Relaxed structures from a DFT study of Mo(cyclo[CCHCHCHCHCH]) adsorbed on Si-terminated Mo5Si3(110)

They can include metastable forms and reference structures, such as a clean host or a free molecule. Learned potentials proposed many of the starting structures, and made any amorphous part.

A slab (C6H5Mo31Si24), relaxed in rev-vdW-DF2 with the first 21 atoms held:
66
Lattice="10.0396 0 0 -0.743 10.012 0 0 0 25" pbc="T T F"
Si 9.141 0.834 6
Si 7.344 2.503 6
Si 5.547 4.172 6
Si 3.75 5.84 6
Si 1.953 7.509 6
Si 0.156 9.178 6
Mo 6.842 0.161 7.01
Mo 1.4 1.508 7.01
Mo 3.248 3.498 7.01
Mo 7.846 4.845 7.01
Mo -0.346 6.835 7.01
Mo 4.251 8.183 7.01
Si 4.121 0.834 7.129
Si 0.527 4.172 7.129
Si 6.973 7.509 7.129
Mo 8.93 2.409 8.058
Mo 5.758 2.597 8.058
Mo 5.335 5.746 8.058
Mo 2.164 5.935 8.058
Mo 1.741 9.083 8.058
Mo 8.61 9.272 8.058
Mo 4.996 0.019 9.424
Si 0.793 0.827 9.414
Si 7.456 0.837 9.373
Mo 3.226 1.649 9.448
Si 3.85 4.178 9.387
Si 7.218 4.171 9.363
Mo -0.366 5.014 9.383
Mo 7.858 6.707 9.43
Si 0.308 7.506 9.397
Si 3.615 7.51 9.375
Mo 6.084 8.336 9.43
Mo 1.405 3.344 9.46
Mo 8.92 2.395 10.736
Mo 5.714 2.615 10.729
Mo 5.37 5.776 10.7
Mo 8.607 9.249 10.722
Mo 2.194 5.947 10.765
Mo 1.738 9.107 10.79
Mo 6.821 0.174 11.728
Si 0.396 4.24 11.693
Mo 7.836 4.887 11.689
Mo 4.249 8.218 11.72
Si 4.123 0.827 11.819
Mo 3.273 3.486 11.79
Mo -0.381 6.848 11.757
Si 6.964 7.532 11.859
Mo 1.373 1.538 11.952
Si 9.075 0.793 12.747
Si 7.318 2.519 12.739
Si 5.607 4.238 12.777
Si 3.9 5.95 12.818
Si 0.131 9.159 12.812
Si 1.982 7.471 12.888
Mo 1.73 5.007 13.582
C 1.529 2.681 13.913
H 9.421 3.096 14.137
H 3.71 2.651 14.155
C 2.776 3.142 14.46
C 0.383 3.353 14.485
C 2.882 4.199 15.425
C 0.464 4.399 15.447
H 3.874 4.519 15.747
H 9.582 4.875 15.787
C 1.723 4.839 15.923
H 1.801 5.657 16.638

A slab (C6H5Mo31Si24), relaxed in rev-vdW-DF2 with the first 21 atoms held:
66
Lattice="10.0396 0 0 -0.743 10.012 0 0 0 25" pbc="T T F"
Si 9.141 0.834 6
Si 7.344 2.503 6
Si 5.547 4.172 6
Si 3.75 5.84 6
Si 1.953 7.509 6
Si 0.156 9.178 6
Mo 6.842 0.161 7.01
Mo 1.4 1.508 7.01
Mo 3.248 3.498 7.01
Mo 7.846 4.845 7.01
Mo -0.346 6.835 7.01
Mo 4.251 8.183 7.01
Si 4.121 0.834 7.129
Si 0.527 4.172 7.129
Si 6.973 7.509 7.129
Mo 8.93 2.409 8.058
Mo 5.758 2.597 8.058
Mo 5.335 5.746 8.058
Mo 2.164 5.935 8.058
Mo 1.741 9.083 8.058
Mo 8.61 9.272 8.058
Mo 5.006 0.016 9.444
Si 0.771 0.822 9.373
Si 7.462 0.799 9.439
Mo 3.245 1.654 9.416
Mo 1.408 3.345 9.426
Si 3.875 4.165 9.377
Si 7.211 4.165 9.378
Mo -0.356 4.985 9.431
Mo 7.864 6.68 9.413
Si 0.266 7.523 9.385
Si 3.616 7.512 9.364
Mo 6.09 8.326 9.464
Mo 8.937 2.432 10.706
Mo 5.772 2.542 10.742
Mo 5.338 5.743 10.734
Mo 2.123 5.914 10.694
Mo 1.755 9.096 10.747
Mo 8.593 9.289 10.76
Mo 1.465 1.539 11.707
Mo 3.271 3.498 11.731
Mo 7.879 4.847 11.727
Mo -0.342 6.788 11.741
Mo 4.199 8.185 11.706
Si 4.113 0.848 11.835
Si 7.005 7.432 11.769
Si 0.539 4.162 11.853
Mo 6.732 0.094 12.059
Si 3.714 5.808 12.726
Si 9.287 0.943 12.752
Si 7.353 2.528 12.761
Si 5.555 4.168 12.761
Si 1.948 7.472 12.773
Si 0.228 9.231 12.841
Mo 7.971 8.709 13.636
H 5.127 7.542 14.048
C 6.062 9.53 14.228
C 5.923 8.119 14.528
C 7.753 0.182 15.11
H 7.821 1.272 15.095
H 6.799 6.302 15.324
C 6.868 7.391 15.291
C 7.951 8.062 15.909
C 7.949 9.48 15.894
H 9.477 0.02 16.413
H 8.729 7.509 16.434

A slab (C6H5Mo31Si24), relaxed in rev-vdW-DF2 with the first 21 atoms held:
66
Lattice="10.0396 0 0 -0.743 10.012 0 0 0 25" pbc="T T F"
Si 9.141 0.834 6
Si 7.344 2.503 6
Si 5.547 4.172 6
Si 3.75 5.84 6
Si 1.953 7.509 6
Si 0.156 9.178 6
Mo 6.842 0.161 7.01
Mo 1.4 1.508 7.01
Mo 3.248 3.498 7.01
Mo 7.846 4.845 7.01
Mo -0.346 6.835 7.01
Mo 4.251 8.183 7.01
Si 4.121 0.834 7.129
Si 0.527 4.172 7.129
Si 6.973 7.509 7.129
Mo 8.93 2.409 8.058
Mo 5.758 2.597 8.058
Mo 5.335 5.746 8.058
Mo 2.164 5.935 8.058
Mo 1.741 9.083 8.058
Mo 8.61 9.272 8.058
Mo 5.008 0.015 9.423
Si 0.786 0.824 9.385
Si 7.466 0.842 9.371
Mo 3.237 1.654 9.432
Mo 1.412 3.357 9.44
Si 3.872 4.177 9.381
Si 7.232 4.185 9.37
Mo -0.351 4.984 9.432
Mo 7.854 6.697 9.436
Si 0.28 7.498 9.368
Si 3.61 7.512 9.394
Mo 6.088 8.326 9.43
Mo 8.963 2.415 10.73
Mo 5.781 2.625 10.713
Mo 5.347 5.783 10.72
Mo 1.721 9.056 10.716
Mo 8.561 9.27 10.719
Mo 2.148 5.898 10.757
Mo 6.848 0.139 11.722
Mo 3.224 3.474 11.741
Mo 7.84 4.839 11.739
Mo -0.356 6.817 11.721
Mo 4.279 8.204 11.75
Si 4.175 0.886 11.758
Mo 1.392 1.544 11.756
Si 0.513 4.178 11.861
Si 6.976 7.503 11.863
Si 3.794 5.826 12.738
Si 0.093 9.132 12.733
Si 9.134 0.84 12.789
Si 7.344 2.497 12.762
Si 5.549 4.168 12.757
Si 1.866 7.342 12.97
Mo 2.332 9.782 13.635
H 4.372 7.778 14.705
C 2.171 7.929 14.787
C 3.527 8.402 15
H 0.08 8.408 15.297
C 1.113 8.767 15.311
H 5.551 0.065 15.51
C 3.78 9.71 15.481
C 2.118 0.085 15.742
C 3.451 0.575 15.784
H 1.284 0.742 15.994
H 3.647 1.612 16.058
